Relaxed structures from a DFT study of a Si dangling bond (backed by three Si) near the interface of HfO2/SiO2 on Si(001)

They can include metastable forms and reference structures, such as a clean host or a free molecule. Learned potentials proposed many of the starting structures, and made any amorphous part.

A reaction's end (H5Hf33O130Si122, charge +1), relaxed in r2SCAN:
290
Lattice="10.8885 0 0 0 10.8885 0 1.0762 -0.3654 37.9438" pbc="T T T"
O 2.864 2.735 0.142
O 8.326 8.119 0.196
Si 9.472 9.273 0.24
Si 4.044 3.86 0.264
Si 1.599 1.738 0.398
Si 2.014 7.051 0.351
Si 4.114 9.392 0.395
Si 7.524 1.803 0.542
Si 7.21 6.974 0.475
Si 9.195 3.585 0.581
Si 0.254 8.151 1.519
Si 2.837 0.056 1.592
Si 5.688 2.786 1.63
Si 8.497 0.027 1.693
Si 3.041 5.469 1.699
Si 5.643 8.2 1.723
Si 0.11 2.77 1.837
Si 8.319 5.388 1.777
Si 4.284 1.383 2.952
Si 1.573 4.164 3.049
Si 9.797 6.799 2.975
Si 1.541 9.534 2.977
Si 7.046 9.579 3.023
Si 6.938 4.107 3.139
Si 4.352 6.809 3.108
Si 9.793 1.3 3.175
Si 8.416 8.172 4.346
Si 5.641 0.033 4.362
Si 2.94 2.743 4.352
Si 8.359 2.71 4.423
Si 0.226 5.495 4.42
Si 2.922 8.193 4.367
Si 5.656 5.472 4.513
Si 0.268 10.84 4.472
Si 4.295 9.549 5.742
Si 1.618 1.377 5.766
Si 6.993 1.365 5.765
Si 4.261 4.085 5.781
Si 9.744 4.097 5.755
Si 1.578 6.849 5.766
Si 7.069 6.843 5.782
Si 9.747 9.501 5.776
Si 2.959 0.021 7.14
Si 8.376 0 7.098
Si 0.226 2.732 7.111
Si 5.646 2.733 7.117
Si 2.921 5.475 7.117
Si 8.404 5.457 7.143
Si 0.214 8.162 7.149
Si 5.675 8.2 7.116
Si 4.324 1.38 8.503
Si 9.734 1.365 8.461
Si 1.57 4.118 8.476
Si 7.009 4.086 8.473
Si 4.303 6.82 8.47
Si 9.752 6.811 8.524
Si 1.578 9.533 8.485
Si 7.043 9.549 8.489
Si 5.705 0.029 9.85
Si 11.067 -0.021 9.826
Si 8.363 2.715 9.828
Si 2.964 2.781 9.819
Si 5.665 5.461 9.832
Si 2.958 8.184 9.843
Si 11.105 5.444 9.873
Si 8.377 8.18 9.872
Si 1.571 1.388 11.074
Si 4.312 4.133 11.233
Si 9.689 4.086 11.185
Si 1.586 6.829 11.206
Si 7.001 6.811 11.215
Si 4.381 9.528 11.181
Si 7.045 1.362 11.26
Si 9.711 9.541 11.27
Si 2.976 0.05 12.394
Si 11.053 2.649 12.43
Si 5.743 2.807 12.601
Si 2.957 5.514 12.591
Si 8.356 5.466 12.576
Si 5.678 8.162 12.627
Si 11.117 8.176 12.585
Si 8.338 -0.016 12.697
Si 1.482 4.079 13.692
Si 4.156 1.552 13.759
Si 1.676 9.608 13.769
Si 9.795 1.326 13.945
Si 9.742 6.817 13.945
Si 4.255 6.884 14.045
Si 7.041 4.14 14.053
Si 7.046 9.435 14.132
H 4.892 0.698 14.956
Si 2.546 2.599 15.092
Si 10.928 5.198 15.104
Si 0.563 0.182 15.189
Si 8.737 2.96 15.217
Si 5.845 5.759 15.338
Si 3.232 8.692 15.256
Si 8.257 7.826 15.478
Si 5.195 10.075 15.458
O 1.59 1.386 15.611
O 9.85 4.082 15.696
O 7.036 6.788 15.777
H 0.86 5.808 16.172
O 3.027 3.37 16.421
O 8.173 2.177 16.53
O 11.202 10.248 16.581
O 5.091 5.418 16.734
O 2.441 8.595 16.707
H 5.481 10.501 16.857
O 8.909 8.104 16.957
Si 1.266 9.355 17.574
O 6.458 3.554 17.858
Si 7.841 2.722 18.029
Si 2.571 3.397 17.987
O 10.018 5.921 17.98
O 1.047 3.988 18.089
Si 5.305 4.653 18.143
Si 9.764 7.505 18.223
O 11.197 8.259 18.263
O 9.205 3.484 18.502
O 2.667 1.9 18.556
O 3.817 4.217 18.65
Si 10.48 4.509 18.668
O 1.988 10.265 18.689
O 7.409 1.515 18.981
O 5.954 5.574 19.297
Si 2.072 0.767 19.538
O 8.97 7.739 19.635
O 0.565 1.272 19.886
O 6.654 10.074 19.982
O 10.707 4.773 20.227
Si 7.521 0.547 20.265
O 9.123 0.273 20.409
Si 6.389 5.199 20.822
O 2.943 0.593 20.874
Si 10.38 1.04 21.053
O 7.829 4.53 21.074
Si 9.186 8.002 21.234
Hf 5.989 8.816 21.337
O 5.279 4.167 21.436
O 6.39 6.676 21.508
O 10.371 8.958 21.559
O 7.08 1.207 21.659
O 3.246 5.763 21.66
O 10.026 2.429 21.885
Hf 9.707 4.472 21.85
O 4.136 8.235 21.85
O 9.31 6.591 22.08
O 1.541 7.701 22.145
O 7.857 8.594 22.066
O 2.853 3.146 22.166
Si 3.884 4.374 22.196
O 11.02 0.283 22.335
Si 3.007 7.194 22.363
O 5.368 10.298 22.585
Hf 3.154 1.041 22.801
O 11.289 4.822 23.146
Hf 0.685 9.237 23.119
Hf 7.579 6.658 23.347
O 2.573 9.961 23.282
Hf 6.575 0.857 23.552
O 4.903 1.974 23.592
O 1.583 1.817 23.726
O 6.467 5.026 23.813
O 3.833 4.614 23.85
O 8.857 4.876 23.947
Hf 10.429 1.543 23.963
O 8.405 1.996 24.003
O 3.344 7.224 24.038
O 5.871 7.637 24.027
Hf 4.424 9.21 24.139
Hf 1.841 3.833 24.176
Hf 10.427 6.04 24.741
O 11.459 7.834 24.655
O 10.63 10.606 24.732
O 8.732 7.465 24.792
O 6.213 10.156 24.897
O 3.709 0.344 25.05
Hf 7.496 3.618 25.012
Hf 5.034 5.937 24.981
O 10.995 3.08 25.256
O 1.377 5.486 25.466
O 6.58 1.681 25.552
Hf 4.539 2.21 25.731
O 2.712 3.015 25.896
O 5.581 4.022 25.921
Hf 2.15 7.324 26.011
O 3.71 8.78 26.034
O 6.697 6.279 26.314
O 3.755 6.033 26.503
O 8.596 9.777 26.524
O 9.787 6 26.611
Hf 6.811 -0.242 26.766
O 1.448 0.782 26.845
Hf 8.293 7.596 26.79
Hf 10.514 10.427 26.79
O 7.99 3.765 26.902
O 1.273 9.125 26.866
Hf 3.01 10.481 26.907
O 9.917 1.46 27.029
Hf 0.931 2.721 27.16
O 4.686 0.89 27.349
O 6.493 8.815 27.557
Hf 6.503 4.923 27.888
O 9.966 7.95 28.021
O 1.938 6.908 28.067
O 7.261 1.137 28.193
O 10.383 3.919 28.202
O 2.237 3.794 28.316
Hf 8.87 2.501 28.376
O 4.901 3.666 28.439
Hf 3.371 5.476 28.489
O 8.016 6.18 28.545
Hf 9.948 5.859 28.753
O 5.218 6.39 28.843
O 2.763 9.726 28.863
O 10.613 10.339 28.871
Hf 0.828 8.518 28.975
Hf 5.592 1.884 29.203
O 0.918 1.872 29.343
O 7.292 3.478 29.4
Hf 5.761 8.329 29.389
O 5.402 10.485 29.653
O 3.723 1.51 29.895
O 11.064 6.942 30.112
Hf 2.35 2.973 30.199
O 9.271 1.887 30.271
O 2.902 5.116 30.377
O 7.376 8.206 30.368
Hf 3.599 10.366 30.517
Hf 10.893 0.495 30.582
O 9.531 4.672 30.738
O 4.397 8.473 30.886
O 0.917 9.368 30.881
O 5.846 2.505 31.234
Hf 7.922 3.25 31.391
O 1.937 0.865 31.602
O 1.05 3.695 31.65
Si 7.705 8.41 31.937
Si 10.572 4.511 31.955
O 3.497 3.385 32.068
O 7.067 4.932 32.074
Hf 11.158 7.872 32.132
O 9.166 7.85 32.203
O 9.875 0.097 32.273
O 2.389 7.217 32.255
O 7.454 9.958 32.307
Si 4.825 2.601 32.507
Hf 2.509 5.19 32.453
O 7.803 1.714 32.629
O 11.23 5.82 32.62
O 3.203 9.842 32.694
O 6.495 7.595 32.756
Si 8.402 0.251 32.915
O 4.253 1.121 32.885
O 4.717 5.947 32.942
Si 2.739 0.479 32.988
Hf 4.05 7.958 32.952
O 9.755 3.598 33.061
Si 6.368 5.942 33.088
O 5.437 3.317 33.841
O 11.196 8.721 33.926
O 1.919 0.781 34.312
O 2.427 5.201 34.418
O 8.257 0.068 34.541
O 7.179 5.839 34.504
Si 9.976 3.443 34.718
O 3.408 7.622 34.814
O 11.501 2.888 35.067
O 9.252 7.47 35.242
O 3.482 2.543 35.331
O 8.783 2.515 35.257
O 9.633 4.916 35.279
Si 1.949 1.962 35.432
Si 5.108 2.799 35.365
Si 2.435 6.457 35.431
Si 10.751 8.14 35.352
Si 7.806 1.245 35.547
O 6.193 1.573 35.523
Si 8.48 6.062 35.461
O 11.818 6.986 35.738
O 5.437 3.81 36.609
O 10.801 9.23 36.593
O 1.857 1.275 36.903
O 2.869 5.888 36.898
O 7.861 5.997 36.967
O 8.154 0.782 37.051
H 5.843 9.6 37.132
H 10.768 3.653 37.205
O 4.108 7.891 37.871

A reaction's end (H5Hf33O130Si122, charge +1), relaxed in r2SCAN:
290
Lattice="10.8885 0 0 0 10.8885 0 1.0762 -0.3654 37.9438" pbc="T T T"
O 2.86 2.742 0.143
O 8.323 8.126 0.196
Si 9.47 9.278 0.239
Si 4.042 3.865 0.264
Si 1.596 1.744 0.399
Si 2.013 7.056 0.351
Si 4.111 9.399 0.394
Si 7.521 1.808 0.542
Si 7.206 6.98 0.475
Si 9.191 3.591 0.581
Si 0.251 8.156 1.518
Si 2.833 0.062 1.592
Si 5.685 2.791 1.63
Si 8.495 0.032 1.692
Si 3.039 5.475 1.7
Si 5.64 8.207 1.722
Si 0.107 2.777 1.837
Si 8.315 5.394 1.776
Si 4.279 1.389 2.952
Si 1.569 4.171 3.049
Si 9.792 6.806 2.974
Si 1.536 9.54 2.976
Si 7.043 9.587 3.022
Si 6.933 4.113 3.138
Si 4.349 6.817 3.108
Si 9.79 1.307 3.175
Si 8.411 8.178 4.344
Si 5.637 0.039 4.361
Si 2.936 2.75 4.352
Si 8.354 2.717 4.422
Si 0.221 5.502 4.419
Si 2.917 8.2 4.367
Si 0.264 -0.042 4.472
Si 5.651 5.479 4.513
Si 4.293 9.554 5.741
Si 1.614 1.384 5.766
Si 6.984 1.377 5.764
Si 4.255 4.094 5.781
Si 9.74 4.104 5.754
Si 7.065 6.849 5.782
Si 1.573 6.856 5.765
Si 9.74 9.509 5.774
Si 2.961 0.031 7.137
Si 8.365 0.007 7.092
Si 0.222 2.74 7.11
Si 5.641 2.747 7.122
Si 2.913 5.481 7.118
Si 8.398 5.463 7.142
Si 0.209 8.171 7.145
Si 5.666 8.2 7.117
Si 9.72 1.373 8.45
Si 4.317 1.397 8.507
Si 1.565 4.124 8.479
Si 7.002 4.103 8.482
Si 4.298 6.819 8.475
Si 9.748 6.818 8.521
Si 1.581 9.539 8.476
Si 7.029 9.558 8.484
Si 5.697 0.038 9.849
Si 11.07 -0.002 9.798
Si 8.355 2.724 9.826
Si 2.959 2.796 9.829
Si 2.954 8.187 9.841
Si 5.649 5.463 9.857
Si 11.099 5.451 9.872
Si 8.365 8.188 9.86
Si 1.56 1.393 11.063
Si 9.684 4.093 11.184
Si 1.593 6.822 11.205
Si 6.998 6.831 11.225
Si 9.736 9.533 11.225
Si 4.348 9.56 11.179
Si 7.031 1.379 11.259
Si 4.323 4.115 11.271
Si 2.945 0.081 12.396
Si 11.066 2.674 12.428
Si 8.404 0.02 12.638
Si 2.966 5.523 12.607
Si 8.332 5.456 12.575
Si 5.65 8.201 12.628
Si 11.111 8.169 12.564
Si 5.705 2.748 12.654
Si 1.524 4.055 13.718
Si 1.635 9.612 13.749
Si 4.24 1.364 13.889
Si 9.808 1.356 13.945
Si 9.758 6.784 13.915
Si 7.228 9.368 14.002
Si 7.015 4.132 14.053
Si 4.256 6.925 14.062
Si 2.602 2.538 15.081
Si 10.948 5.177 15.1
H 6.303 10.135 15.14
Si 0.55 0.182 15.191
Si 8.724 2.974 15.216
Si 3.189 8.719 15.247
Si 5.846 5.774 15.338
Si 4.757 10.54 15.41
Si 8.31 7.782 15.484
O 1.598 1.362 15.622
O 9.845 4.088 15.695
O 7.054 6.793 15.764
H 0.844 5.826 16.171
O 3.049 3.339 16.414
O 8.175 2.175 16.527
O 11.182 10.239 16.581
O 5.1 5.438 16.738
O 2.419 8.587 16.706
H 5.026 0.094 16.806
O 8.935 8.089 16.959
Si 1.254 9.357 17.577
O 6.469 3.565 17.85
Si 7.844 2.721 18.026
Si 2.583 3.387 17.974
O 10.033 5.912 17.99
O 1.057 3.978 18.076
Si 5.31 4.658 18.139
Si 9.778 7.494 18.239
O 11.199 8.262 18.287
O 9.213 3.475 18.499
O 2.679 1.899 18.566
O 3.822 4.218 18.639
Si 10.493 4.494 18.667
O 1.986 10.272 18.682
O 7.403 1.518 18.98
O 5.956 5.574 19.298
Si 2.074 0.767 19.541
O 8.967 7.729 19.639
O 0.567 1.274 19.889
O 6.656 10.073 19.982
O 10.72 4.753 20.228
Si 7.52 0.548 20.263
O 9.124 0.277 20.405
Si 6.391 5.196 20.822
O 2.942 0.584 20.878
Si 10.38 1.04 21.053
O 7.832 4.529 21.072
Si 9.185 7.999 21.238
Hf 5.99 8.813 21.336
O 5.281 4.165 21.436
O 6.392 6.673 21.511
O 10.371 8.956 21.557
O 7.08 1.205 21.658
O 3.247 5.759 21.66
Hf 9.711 4.47 21.849
O 10.026 2.427 21.889
O 4.138 8.232 21.851
O 9.313 6.588 22.083
O 1.543 7.699 22.143
O 7.857 8.591 22.068
O 2.855 3.142 22.166
Si 3.886 4.37 22.196
O 11.018 0.28 22.335
Si 3.009 7.19 22.363
O 5.371 10.294 22.585
Hf 3.154 1.038 22.803
O 11.29 4.82 23.146
Hf 0.686 9.234 23.118
Hf 7.579 6.654 23.349
O 2.574 9.957 23.284
Hf 6.576 0.854 23.552
O 4.904 1.971 23.592
O 1.583 1.814 23.726
O 6.468 5.022 23.814
O 3.834 4.61 23.85
O 8.858 4.872 23.948
Hf 10.429 1.54 23.964
O 8.405 1.991 24.004
O 3.344 7.22 24.037
O 5.872 7.633 24.03
Hf 4.425 9.206 24.138
Hf 1.842 3.83 24.177
Hf 10.427 6.037 24.741
O 11.46 7.831 24.654
O 10.631 10.603 24.733
O 8.732 7.463 24.793
O 6.213 10.154 24.897
O 3.709 0.342 25.049
Hf 7.497 3.615 25.013
Hf 5.034 5.933 24.982
O 10.996 3.077 25.256
O 1.378 5.484 25.467
O 6.58 1.678 25.552
Hf 4.54 2.207 25.731
O 2.712 3.012 25.896
O 5.582 4.02 25.922
Hf 2.151 7.321 26.011
O 3.71 8.778 26.033
O 6.697 6.277 26.315
O 3.755 6.031 26.504
O 8.596 9.775 26.524
O 9.787 5.998 26.611
Hf 6.811 -0.244 26.767
O 1.448 0.78 26.846
Hf 8.293 7.593 26.79
Hf 10.514 10.425 26.791
O 7.991 3.763 26.903
O 1.273 9.123 26.865
Hf 3.01 10.479 26.907
O 9.917 1.458 27.029
Hf 0.931 2.719 27.16
O 4.685 0.888 27.35
O 6.492 8.813 27.557
Hf 6.504 4.92 27.889
O 9.967 7.949 28.021
O 1.938 6.906 28.068
O 7.261 1.135 28.194
O 10.383 3.917 28.203
O 2.237 3.793 28.317
Hf 8.87 2.498 28.377
O 4.901 3.664 28.441
Hf 3.372 5.475 28.491
O 8.016 6.178 28.546
Hf 9.949 5.857 28.753
O 5.218 6.388 28.844
O 2.763 9.724 28.863
O 10.613 10.338 28.872
Hf 0.828 8.516 28.975
Hf 5.592 1.882 29.204
O 0.918 1.87 29.343
O 7.293 3.476 29.401
Hf 5.76 8.329 29.39
O 5.402 10.484 29.654
O 3.722 1.509 29.895
O 11.064 6.941 30.113
Hf 2.35 2.972 30.199
O 9.271 1.886 30.271
O 2.901 5.115 30.378
O 7.376 8.206 30.369
Hf 3.598 10.365 30.517
Hf 10.893 0.494 30.583
O 9.531 4.671 30.739
O 4.396 8.473 30.886
O 0.918 9.367 30.882
O 5.846 2.504 31.235
Hf 7.922 3.249 31.391
O 1.937 0.865 31.603
O 1.049 3.693 31.651
Si 7.705 8.409 31.937
Si 10.571 4.51 31.956
O 3.497 3.385 32.068
O 7.066 4.931 32.074
Hf 11.158 7.871 32.132
O 9.167 7.849 32.202
O 9.875 0.096 32.274
O 2.389 7.216 32.255
O 7.454 9.957 32.309
Si 4.825 2.601 32.508
Hf 2.509 5.189 32.455
O 7.803 1.713 32.629
O 11.229 5.82 32.621
O 3.202 9.841 32.695
O 6.495 7.594 32.755
Si 8.401 0.251 32.916
O 4.253 1.12 32.886
O 4.717 5.947 32.943
Si 2.739 0.479 32.989
Hf 4.05 7.957 32.952
O 9.753 3.598 33.062
Si 6.367 5.942 33.088
O 5.436 3.318 33.842
O 11.196 8.721 33.925
O 1.919 0.783 34.312
O 2.427 5.202 34.42
O 8.256 0.069 34.542
O 7.179 5.839 34.504
Si 9.975 3.445 34.719
O 3.408 7.624 34.814
O 11.5 2.89 35.066
O 9.252 7.472 35.241
O 3.481 2.544 35.332
O 8.783 2.517 35.257
O 9.632 4.918 35.28
Si 1.948 1.964 35.432
Si 5.108 2.8 35.365
Si 2.434 6.459 35.432
Si 10.75 8.141 35.352
Si 7.806 1.247 35.548
O 6.193 1.575 35.524
Si 8.479 6.064 35.461
O 11.818 6.988 35.739
O 5.435 3.812 36.609
O 10.8 9.233 36.592
O 1.855 1.278 36.903
O 2.868 5.891 36.899
O 7.859 6.001 36.967
O 8.153 0.784 37.052
H 5.84 9.608 37.132
H 10.766 3.656 37.204
O 4.106 7.897 37.87

A reaction's end (H5Hf33O130Si122, charge +1), relaxed in HSE06:
290
Lattice="10.8885 0 0 0 10.8885 0 1.0762 -0.3654 37.9438" pbc="T T T"
O 2.865 2.721 0.175
O 8.328 8.112 0.231
Si 4.042 3.845 0.284
Si 9.472 9.262 0.259
Si 1.603 1.724 0.418
Si 2.015 7.05 0.364
Si 4.114 9.389 0.419
Si 7.209 6.97 0.494
Si 7.518 1.795 0.568
Si 9.186 3.571 0.615
Si 0.253 8.143 1.535
Si 2.837 0.05 1.616
Si 8.494 0.015 1.707
Si 5.683 2.778 1.652
Si 3.037 5.46 1.708
Si 5.641 8.192 1.74
Si 8.314 5.381 1.797
Si 0.109 2.757 1.851
Si 4.282 1.376 2.97
Si 9.795 6.792 2.986
Si 1.538 9.526 2.991
Si 7.044 9.571 3.036
Si 1.57 4.157 3.057
Si 4.349 6.798 3.118
Si 9.791 1.289 3.186
Si 6.933 4.1 3.154
Si 5.64 0.025 4.37
Si 2.937 2.738 4.361
Si 8.358 2.703 4.427
Si 0.223 5.486 4.426
Si 2.92 8.185 4.373
Si 8.414 8.164 4.353
Si 5.651 5.465 4.524
Si 0.265 10.831 4.482
Si 4.293 9.541 5.744
Si 1.615 1.371 5.769
Si 6.992 1.358 5.768
Si 4.257 4.078 5.787
Si 9.742 4.089 5.757
Si 1.575 6.841 5.768
Si 7.067 6.836 5.786
Si 9.744 9.492 5.781
Si 2.957 0.015 7.138
Si 8.375 -0.006 7.097
Si 0.223 2.726 7.11
Si 5.643 2.725 7.116
Si 8.401 5.449 7.141
Si 2.917 5.468 7.117
Si 0.213 8.154 7.148
Si 5.672 8.193 7.114
Si 4.321 1.375 8.5
Si 9.732 1.359 8.456
Si 1.566 4.111 8.472
Si 7.006 4.079 8.468
Si 4.301 6.814 8.463
Si 9.75 6.803 8.52
Si 1.577 9.528 8.479
Si 7.039 9.543 8.483
Si 5.703 0.023 9.841
Si 11.067 -0.026 9.815
Si 8.36 2.709 9.819
Si 2.961 2.777 9.81
Si 5.661 5.454 9.82
Si 2.956 8.178 9.833
Si 11.103 5.437 9.864
Si 8.374 8.174 9.859
Si 1.573 1.38 11.062
Si 7.042 1.356 11.249
Si 4.31 4.129 11.222
Si 9.689 4.078 11.172
Si 1.585 6.823 11.192
Si 6.999 6.803 11.197
Si 4.383 9.517 11.168
Si 9.709 9.536 11.251
Si 2.975 0.035 12.375
Si 11.053 2.642 12.413
Si 5.738 2.801 12.582
Si 2.958 5.514 12.577
Si 8.352 5.459 12.554
Si 5.682 8.152 12.609
Si 11.11 8.168 12.561
Si 8.339 -0.023 12.676
Si 4.153 1.538 13.742
Si 1.479 4.078 13.67
Si 1.661 9.604 13.742
Si 9.788 1.325 13.925
Si 9.731 6.814 13.918
Si 7.033 4.14 14.027
Si 4.256 6.886 14.03
Si 7.05 9.428 14.103
H 4.941 0.737 14.931
Si 2.54 2.597 15.068
Si 10.916 5.193 15.07
Si 0.557 0.183 15.161
Si 8.725 2.96 15.19
Si 3.223 8.7 15.219
Si 5.848 5.758 15.32
Si 5.188 10.091 15.398
Si 8.256 7.823 15.461
O 1.586 1.382 15.571
O 9.837 4.081 15.653
O 7.037 6.787 15.751
H 0.838 5.799 16.146
O 3.014 3.36 16.402
O 8.162 2.185 16.505
O 11.21 10.252 16.554
O 5.108 5.405 16.718
O 2.458 8.619 16.681
H 5.466 10.516 16.799
O 8.912 8.097 16.937
Si 1.275 9.366 17.547
O 6.455 3.541 17.86
Si 7.844 2.72 18.008
Si 2.564 3.399 17.967
O 10.03 5.929 17.974
O 1.048 4 18.075
Si 5.307 4.645 18.129
Si 9.776 7.513 18.204
O 11.207 8.264 18.225
O 2.647 1.907 18.544
O 9.204 3.494 18.466
O 3.815 4.213 18.621
Si 10.479 4.513 18.653
O 1.985 10.273 18.67
O 7.435 1.509 18.962
O 5.948 5.561 19.289
Si 2.062 0.77 19.524
O 8.996 7.757 19.62
O 11.442 1.258 19.88
O 6.649 10.082 19.968
O 10.691 4.754 20.214
Si 7.518 0.549 20.254
O 9.116 0.271 20.42
Si 6.378 5.199 20.817
O 2.934 0.608 20.857
Si 10.375 1.037 21.052
O 7.813 4.533 21.08
Si 9.186 8 21.224
Hf 5.984 8.815 21.317
O 5.265 4.179 21.436
O 6.376 6.676 21.496
O 7.067 1.21 21.641
O 10.36 8.951 21.587
O 3.236 5.775 21.668
Hf 9.698 4.473 21.843
O 4.138 8.241 21.847
O 10.025 2.426 21.882
O 7.849 8.58 22.041
O 9.299 6.586 22.061
O 1.548 7.719 22.147
O 2.848 3.163 22.173
Si 3.876 4.389 22.201
O 11.017 0.285 22.333
Si 3.009 7.208 22.366
O 5.39 10.283 22.583
Hf 3.137 1.052 22.785
O 11.269 4.817 23.149
Hf 0.689 9.246 23.125
Hf 7.571 6.66 23.334
O 2.583 9.975 23.275
Hf 6.572 0.863 23.538
O 4.887 1.958 23.58
O 1.575 1.831 23.713
O 6.463 5.033 23.823
O 3.829 4.624 23.852
O 8.847 4.883 23.94
Hf 10.429 1.555 23.955
O 8.399 2.004 23.999
O 3.345 7.238 24.037
O 5.87 7.635 24.033
Hf 4.428 9.219 24.14
Hf 1.835 3.843 24.18
Hf 10.418 6.047 24.736
O 11.455 7.842 24.657
O 10.633 10.626 24.735
O 8.724 7.457 24.785
O 6.213 10.172 24.898
Hf 7.488 3.626 25.017
Hf 5.034 5.939 24.99
O 3.704 0.344 25.061
O 10.999 3.077 25.258
O 6.57 1.694 25.531
O 1.37 5.498 25.455
Hf 4.531 2.206 25.715
O 2.706 3.018 25.89
O 5.575 4.025 25.925
Hf 2.148 7.33 26.013
O 3.701 8.789 26.031
O 6.692 6.283 26.325
O 3.747 6.043 26.506
O 8.603 9.781 26.523
O 9.782 6.009 26.608
Hf 6.82 -0.234 26.763
Hf 8.295 7.595 26.789
Hf 10.521 10.442 26.792
O 1.451 0.786 26.858
O 7.977 3.768 26.91
O 1.274 9.133 26.873
Hf 3.011 10.484 26.918
O 9.924 1.47 27.044
Hf 0.929 2.723 27.166
O 4.685 0.907 27.346
O 6.504 8.831 27.566
Hf 6.504 4.933 27.898
O 9.968 7.944 28.024
O 1.934 6.911 28.066
O 7.254 1.151 28.185
O 10.379 3.926 28.204
O 2.237 3.795 28.321
Hf 8.865 2.51 28.383
O 4.905 3.687 28.462
Hf 3.371 5.48 28.493
O 8.018 6.187 28.546
Hf 9.951 5.869 28.751
O 5.211 6.407 28.845
O 2.766 9.728 28.874
O 10.617 10.339 28.869
Hf 0.826 8.522 28.977
Hf 5.59 1.893 29.205
O 0.918 1.879 29.36
O 7.292 3.479 29.412
Hf 5.766 8.344 29.396
O 5.397 10.493 29.646
O 3.726 1.518 29.902
O 11.061 6.947 30.113
Hf 2.352 2.981 30.206
O 9.261 1.88 30.269
O 2.892 5.115 30.376
O 7.375 8.225 30.383
Hf 3.604 10.377 30.525
Hf 10.888 0.495 30.584
O 9.54 4.653 30.767
O 4.413 8.494 30.901
O 0.903 9.368 30.883
O 5.854 2.498 31.247
Hf 7.925 3.249 31.401
O 1.94 0.857 31.608
O 1.066 3.697 31.669
Si 7.715 8.418 31.948
Si 10.586 4.503 31.978
O 3.513 3.398 32.063
O 7.074 4.927 32.099
Hf 11.162 7.872 32.139
O 9.174 7.858 32.203
O 9.881 0.105 32.279
O 2.404 7.222 32.262
O 7.467 9.962 32.33
Si 4.828 2.602 32.514
Hf 2.521 5.198 32.459
O 7.821 1.719 32.642
O 11.246 5.822 32.618
O 3.21 9.848 32.701
O 6.513 7.598 32.767
Si 8.414 0.257 32.93
O 4.245 1.127 32.885
Si 2.737 0.481 32.996
O 4.736 5.963 32.956
Hf 4.062 7.964 32.962
O 9.788 3.598 33.096
Si 6.384 5.95 33.104
O 5.428 3.306 33.856
O 11.191 8.711 33.938
O 1.921 0.786 34.319
O 2.441 5.218 34.422
O 7.191 5.848 34.52
O 8.271 0.074 34.554
Si 9.995 3.44 34.75
O 3.423 7.633 34.823
O 11.516 2.884 35.109
O 8.806 2.507 35.279
O 9.633 4.907 35.311
O 9.267 7.459 35.265
O 3.491 2.523 35.355
Si 5.114 2.785 35.38
Si 2.452 6.469 35.438
Si 10.76 8.135 35.368
O 6.209 1.571 35.528
Si 1.959 1.948 35.455
Si 8.487 6.059 35.484
Si 7.821 1.246 35.564
O 11.838 6.995 35.748
O 5.437 3.786 36.631
O 10.802 9.216 36.615
O 1.874 1.252 36.919
O 2.881 5.901 36.904
O 7.863 6 36.985
O 8.153 0.789 37.071
H 10.747 3.633 37.233
H 5.84 9.598 37.157
O 4.103 7.895 37.903
